Relaxed surfaces of DyTiSbO6 (Pna21)

Miller indices refer to the conventional cell with roughly a = 10.9 Å, b = 5.2 Å, c = 7.4 Å. A slab's termination, or an adsorbate's site, needn't be the most stable one. Unless it was free, the lattice is the bulk crystal's, which may come from another functional.

A (210) slab (12 Dy, 72 O, 12 Sb and 12 Ti atoms), relaxed in r2SCAN:
108
Lattice="7.3664 0 0 0 15.1267 0 0 0 26.4773" pbc="T T F"
O 1.865 3.548 7.711
O 7.006 5.155 7.687
O 5.487 7.605 7.665
O 4.057 5.222 7.85
Sb 7.229 6.909 8.347
Dy 5.55 10.018 8.289
Ti 3.743 6.942 8.371
Ti 0.171 3.415 8.478
Sb 3.616 3.44 8.503
O 1.846 6.639 8.513
O 5.52 3.004 8.611
O 3.446 1.506 8.741
O 0.235 1.563 8.69
O 0.155 8.826 8.742
O 3.509 8.933 8.729
O 6.911 11.651 8.66
O 4.15 11.72 8.758
Dy 1.797 0.081 9.458
Dy 5.566 0.976 9.684
O 1.827 12.932 9.894
O 7.044 14.413 10.149
O 0.499 3.996 10.189
O 4.009 6.849 10.198
O 3.196 4.075 10.28
O 7.037 6.735 10.254
Ti 3.726 12.363 10.279
Sb 7.319 12.427 10.327
O 3.977 14.426 10.286
O 5.528 9.299 10.371
Sb 3.603 8.941 10.688
Ti 0.065 8.942 10.752
Dy 1.84 5.904 10.866
O 1.832 8.185 10.977
O 5.516 12.191 11.106
O 0.514 10.641 11.156
O 3.187 10.73 11.258
O 6.877 1.564 11.478
O 1.821 0.217 11.629
O 4.193 1.633 11.566
O 5.511 4.041 11.638
Dy 5.535 6.36 11.908
Ti 3.735 3.356 11.977
Sb 7.316 3.376 12.004
Sb 3.649 14.937 12.234
O 0.315 13.053 12.322
Ti 0.007 14.963 12.296
O 1.854 2.976 12.391
O 0.31 5.321 12.525
O 3.369 5.457 12.522
O 6.927 8.176 12.453
O 4.153 8.272 12.478
O 3.362 13.046 12.553
O 5.544 14.601 12.712
Dy 1.839 11.444 13.1
Dy 5.522 12.356 13.378
O 1.861 9.198 13.766
O 7.046 10.754 13.924
O 0.47 0.401 13.999
O 3.244 0.497 14.025
O 7.053 3.216 13.955
O 3.993 3.353 13.953
O 5.537 5.697 14.086
Ti 3.69 8.837 14.182
Sb 7.332 8.862 14.243
O 3.999 10.747 14.155
Ti 0.052 5.317 14.5
Sb 3.632 5.297 14.474
Dy 1.851 2.313 14.569
O 1.828 4.632 14.839
O 5.504 8.456 14.849
O 0.51 7.04 14.911
O 3.194 7.11 14.999
O 6.87 13.069 15.219
O 4.198 13.159 15.321
O 1.832 11.608 15.371
O 5.515 0.488 15.5
Dy 5.523 2.769 15.612
Ti 3.748 14.858 15.725
Sb 7.286 14.859 15.789
O 1.845 14.501 16.106
O 3.354 1.938 16.223
O 6.879 4.598 16.197
O 0.294 9.373 16.192
Ti 0.042 11.437 16.198
Sb 3.636 11.372 16.151
O 0.326 1.824 16.279
O 4.182 4.677 16.288
O 3.361 9.386 16.329
O 5.51 10.868 16.583
Dy 1.883 7.697 16.793
Dy 5.48 8.592 17.019
O 7.129 7.167 17.736
O 0.467 12.08 17.719
O 7.192 14.867 17.748
O 3.838 14.973 17.736
O 3.918 7.11 17.787
O 3.228 12.149 17.818
O 1.836 5.669 17.866
O 5.529 2.034 17.964
Sb 7.299 5.233 17.975
Ti 3.854 5.258 17.999
Ti 0.059 1.731 18.106
Sb 3.546 1.764 18.131
Dy 1.866 13.782 18.188
O 0.374 3.451 18.627
O 1.804 1.068 18.812
O 3.323 3.518 18.79
O 5.548 5.125 18.766

A (310) slab (16 Dy, 96 O, 16 Sb and 16 Ti atoms), relaxed in r2SCAN:
144
Lattice="7.3664 0 0 0 19.1006 0 0 0 27.2757" pbc="T T F"
O 4.319 10.588 7.64
O 2.782 2.375 7.726
O 1.785 17.075 8.069
O 4.025 5.21 8.24
O 7.235 5.188 8.252
O 3.941 18.737 8.303
O 6.901 18.656 8.349
Dy 1.966 4.203 8.626
O 5.646 7.448 8.606
O 0.164 14.966 8.651
O 3.407 14.956 8.661
O 5.502 2.002 8.822
O 1.929 6.534 8.816
Ti 0.116 16.854 8.8
Sb 3.571 16.915 8.787
Ti 3.517 1.333 8.919
O 1.741 11.091 8.871
O 5.469 16.43 8.873
Dy 1.762 13.448 9.041
Ti 7.347 6.81 9.071
Sb 3.83 6.952 9.08
Ti 3.817 10.529 9.189
Sb 7.191 1.144 9.32
Dy 5.594 4.171 9.545
Dy 5.509 14.248 9.485
O 1.746 0.719 9.556
O 7.023 12.474 9.627
Sb 0.049 10.531 9.657
O 0.557 8.664 9.772
O 3.337 8.669 9.795
O 3.938 12.489 9.752
O 0.309 3.016 9.923
O 3.369 3.275 10.11
O 5.579 10.123 10.066
O 0.474 17.113 10.59
O 6.957 5.932 10.666
O 3.189 17.166 10.674
O 4.237 6.041 10.759
O 3.962 0.877 11.122
O 7.002 0.755 11.201
O 1.791 13.081 11.21
O 6.852 14.476 11.398
O 4.163 14.494 11.475
O 5.56 3.194 11.649
O 0.372 10.73 11.588
Dy 1.865 18.881 11.602
O 3.388 10.658 11.691
Sb 3.62 12.584 11.75
Dy 1.945 8.914 11.779
Sb 3.65 2.668 11.941
Ti 7.362 12.707 11.891
O 5.488 16.846 12.012
Ti 0.026 2.697 12.099
O 1.891 6.643 12.12
O 1.807 2.01 12.184
O 5.537 12.175 12.15
Ti 3.698 16.117 12.203
Sb 7.309 16.175 12.25
Dy 5.535 9.889 12.387
Ti 3.775 6.103 12.533
O 1.829 15.645 12.545
Sb 7.365 6.221 12.551
O 7.098 8.183 12.645
O 4.035 8.14 12.743
Dy 5.479 19.06 12.665
O 0.518 4.319 12.817
O 3.239 4.325 12.931
O 0.286 17.969 13.132
O 3.359 18.049 13.148
O 5.554 5.783 13.157
O 4.162 1.724 13.647
O 6.88 1.704 13.625
O 0.479 12.851 13.629
O 3.196 12.871 13.651
O 1.871 8.793 14.119
O 7.043 15.627 14.127
O 3.969 15.707 14.143
O 6.922 10.25 14.345
O 0.351 6.435 14.533
O 4.201 10.257 14.459
O 3.415 6.393 14.631
Dy 1.796 14.616 14.611
Sb 3.682 8.354 14.725
Ti 0.092 8.473 14.743
O 5.512 18.032 14.73
Dy 1.852 4.686 14.889
Sb 3.626 17.501 15.026
O 1.854 2.4 15.125
O 5.491 12.565 15.092
Ti 0.015 17.56 15.072
O 5.574 7.932 15.156
Ti 3.709 11.879 15.177
Sb 7.333 11.907 15.335
O 1.804 16.831 15.263
Ti 3.679 1.868 15.384
Sb 7.304 1.992 15.526
Dy 5.628 5.661 15.497
O 7.071 3.918 15.584
O 1.877 11.382 15.627
O 4.055 3.846 15.687
Dy 5.549 14.795 15.674
O 0.48 0.082 15.801
O 3.169 0.1 15.877
O 5.475 1.494 16.066
O 3.319 13.82 16.075
O 0.279 13.698 16.154
O 0.554 8.535 16.517
O 3.274 8.644 16.61
O 6.873 16.511 16.601
O 4.157 16.563 16.685
O 1.896 4.453 17.21
O 7.053 11.301 17.166
O 3.992 11.56 17.352
O 0.255 2.086 17.523
O 4.24 5.912 17.503
O 7.02 5.906 17.48
O 3.339 2.102 17.649
Sb 3.732 4.045 17.619
Dy 1.91 10.404 17.731
O 5.429 13.856 17.719
Dy 1.826 0.327 17.791
Sb 3.508 13.431 17.956
Ti 0.134 4.046 18.087
Dy 5.445 1.127 18.235
Sb 0.147 7.623 18.196
Ti 3.664 7.766 18.205
O 5.424 3.485 18.404
Ti 7.201 13.242 18.356
O 1.786 17.246 18.403
O 5.612 8.042 18.459
O 1.818 12.574 18.454
Ti 3.8 16.822 18.476
Sb 7.255 16.761 18.488
Dy 5.649 10.372 18.65
O 3.847 18.711 18.625
O 7.09 18.72 18.614
O 1.962 7.127 18.67
O 3.217 15.02 18.927
O 0.342 9.366 19.035
O 3.552 9.387 19.023
O 0.258 14.94 18.973
O 5.468 16.601 19.206
O 6.465 12.2 19.55
O 0.636 3.987 19.636

A (001) slab (8 Dy, 48 O, 8 Sb and 8 Ti atoms), relaxed in r2SCAN with the first 30 atoms held:
72
Lattice="5.2157 0 0 0 10.9546 0 0 0 30.0999" pbc="T T F"
O 3.22 2.236 12.739
O 4.603 7.714 12.739
O 3.904 5.17 12.907
O 3.919 10.647 12.907
Ti 4.963 1.592 13.249
Sb 2.376 3.943 13.168
Ti 2.861 7.069 13.249
Sb 0.232 9.42 13.168
O 1.206 0.228 13.512
O 1.401 5.705 13.512
O 0.635 3.137 13.704
O 1.973 8.614 13.704
O 4.294 1.294 15.036
O 3.529 6.771 15.036
O 2.955 3.897 15.063
Dy 4.99 4.99 15.063
O 4.868 9.375 15.063
Dy 2.834 10.467 15.063
O 0.612 3.241 16.422
O 1.996 8.718 16.422
O 1.296 0.308 16.59
O 1.311 5.785 16.59
Sb 4.984 1.534 16.851
Ti 2.355 3.885 16.933
Sb 2.839 7.012 16.851
Ti 0.253 9.363 16.933
O 3.814 5.25 17.195
O 4.009 10.727 17.195
O 3.243 2.341 17.388
O 4.581 7.818 17.388
O 4.231 1.313 7.684
O 4.798 9.344 7.793
Dy 3.015 10.554 7.871
O 2.064 8.607 8.847
O 0.879 3.114 8.901
O 1.295 0.246 9.203
O 1.428 5.764 9.179
Sb 5.009 1.595 9.409
Ti 0.255 9.382 9.418
Sb 2.84 7.01 9.609
Ti 2.276 3.969 9.686
O 3.814 5.295 9.789
O 4 10.742 9.868
O 3.351 2.502 10.005
O 4.579 7.787 9.999
Dy 0.183 5.988 11.337
Dy 2.361 0.469 11.376
O 0.356 1.592 11.354
O 1.605 4.181 11.373
O 2.203 7.087 11.424
O 0.943 9.639 11.358
O 0.399 1.611 18.742
O 1.668 4.131 18.749
O 2.222 7.067 18.73
O 0.996 9.68 18.693
Dy 2.434 0.457 18.779
Dy 0.236 6.002 18.753
O 3.22 2.156 20.132
O 4.484 7.826 20.094
O 3.87 5.174 20.227
O 3.956 10.665 20.31
Sb 0.252 9.437 20.435
Ti 5.003 1.549 20.463
Sb 2.348 3.89 20.579
Ti 2.806 7.082 20.824
O 1.075 0.233 20.923
O 1.348 5.646 20.907
O 0.587 3.053 21.191
O 1.665 8.476 21.306
Dy 4.804 5.024 22.229
O 3.057 3.806 22.357
O 3.57 6.761 22.377

A (211) slab (16 Dy, 96 O, 16 Sb and 16 Ti atoms), relaxed in r2SCAN with the first 54 atoms held:
144
Lattice="9.0259 0 0 -2.9981 13.8738 0 0 0 28.4936" pbc="T T F"
Ti 5.896 7.155 11.798
Dy 2.878 5.654 11.931
O 2.267 8.029 11.893
O 0.204 9.939 11.973
O 2.257 0.728 12.192
O 6.78 8.658 12.382
Dy 6.145 3.804 12.721
O 5.823 13.392 12.679
O 6.77 1.521 12.809
Sb 3.095 2.346 12.892
O 6.968 5.951 12.862
O -0.461 3.842 13.096
O 4.472 6.972 13.084
Ti 1.383 8.966 13.206
O 2.44 10.681 13.222
Ti -1.331 13.039 13.153
Dy 4.646 11.511 13.32
Sb -0.179 5.843 13.393
O -1.96 11.138 13.376
O 0.514 12.505 13.355
O 3.939 4.103 13.502
O -0.041 7.765 13.7
O 1.703 5.497 13.913
O 4.308 1.348 14.101
O 3.04 13.024 14.392
O 1.999 2.642 14.51
O 5.005 9.571 14.52
Ti 6.18 0.976 14.56
O 2.455 8.232 14.635
Dy -1.635 9.208 14.693
Sb 1.596 11.706 14.775
O 6.504 3.12 14.897
Sb 4.334 7.745 14.871
O 0.5 10.064 14.887
O -1.473 13.653 14.881
O 8.025 0.913 15.127
Ti 2.882 4.543 15.16
Dy -0.136 3.042 15.292
O -0.747 5.417 15.254
O 6.216 7.327 15.335
O 5.271 11.99 15.553
O 3.766 6.046 15.743
O 2.809 10.78 16.041
Dy 3.131 1.192 16.083
O 3.954 3.339 16.223
O 0.758 12.783 16.17
Sb -2.917 13.608 16.253
O 1.458 4.36 16.445
O 5.551 1.23 16.457
Ti 4.681 10.427 16.514
Ti 7.395 6.354 16.567
O -0.574 8.069 16.583
Dy 1.632 8.899 16.681
O 6.526 9.893 16.716
O 1.742 5.89 7.415
O -1.115 8.592 7.492
O 5.066 0.91 7.788
O -0.539 13.415 7.85
Sb 1.548 2.918 7.967
Ti 3.239 6.485 8.062
Dy 7.285 0.599 8.179
O 0.283 1.464 8.153
O 7.628 5.059 8.179
O 5.078 6.122 8.178
O 3.482 8.324 8.176
Sb 1.279 13.038 8.231
O 0.803 11.128 8.352
O 3.195 12.504 8.395
Dy 5.925 8.375 8.599
Ti -0.148 9.57 8.56
O 5.196 10.502 8.573
O 5.177 3.446 8.92
Dy 0.218 6.163 9.19
O 2.769 2.045 9.285
O 0.799 4.013 9.445
O 0.992 8.375 9.381
Sb 6.205 5.017 9.45
Ti 4.632 1.921 9.704
Ti 4.426 11.487 9.728
O 2.644 6.448 9.816
O -1.541 9.663 9.767
O 5.39 13.267 9.776
Dy 1.598 0.183 9.856
O 6.486 1.258 10.031
O 6.958 6.838 10.072
Sb 2.847 8.514 10.085
O 1.044 13.658 10.061
O 2.847 10.417 10.288
O 4.717 8.177 10.544
O 7.343 3.976 10.747
O 0.007 1.714 11.021
O 5.059 5.346 11.076
O -1 12.167 11.131
Ti 0.157 3.547 11.21
O 5.451 10.865 11.274
Sb 7.588 0.425 11.436
Dy 1.389 11.866 11.423
O 4.513 2.424 11.489
O 0.496 5.718 11.5
Sb -1.698 10.376 11.557
O 3.491 12.696 11.556
O 2.007 3.526 11.77
Sb 5.844 3.22 16.748
O 4.084 8.506 16.709
O 0.929 1.443 16.879
O 5.972 5.16 17.086
O 7.722 2.902 17.256
O -1.703 12.579 17.457
O 0.07 10.426 17.745
O 2.013 6.961 17.896
O 5.036 13.807 17.913
O -0.558 5.62 17.976
Ti 0.132 12.247 17.955
Dy 4.386 6.68 18.093
O 3.515 0.546 18.192
Sb -1.416 9.161 18.188
Sb 1.335 5.136 18.305
O 6.522 7.456 18.333
O 4.554 10.897 18.275
Ti -0.211 1.968 18.628
O 5.264 2.742 18.588
O 2.431 9.346 18.6
O 3.275 4.773 18.682
O 1.977 12.18 18.68
Dy 5.926 0.428 18.781
O 0.752 3.483 19.091
Dy 6.164 12.399 19.437
O -0.291 8.261 19.541
O 6.774 10.258 19.511
Sb 3.041 10.89 19.639
O 7.479 1.707 19.718
Ti 4.429 3.841 19.759
O -0.515 12.61 19.782
O 0.957 0.792 19.872
Dy -1.352 6.272 19.855
Ti 1.968 7.939 19.877
Sb 2.876 0.715 20.005
O 5.667 5.116 20.098
O 0.961 6.129 20.07
O 3.557 7.328 20.055
O 4.112 12.263 20.418
O 3.284 2.571 20.569
O 4.613 0.347 20.704
O 2.286 9.669 20.945
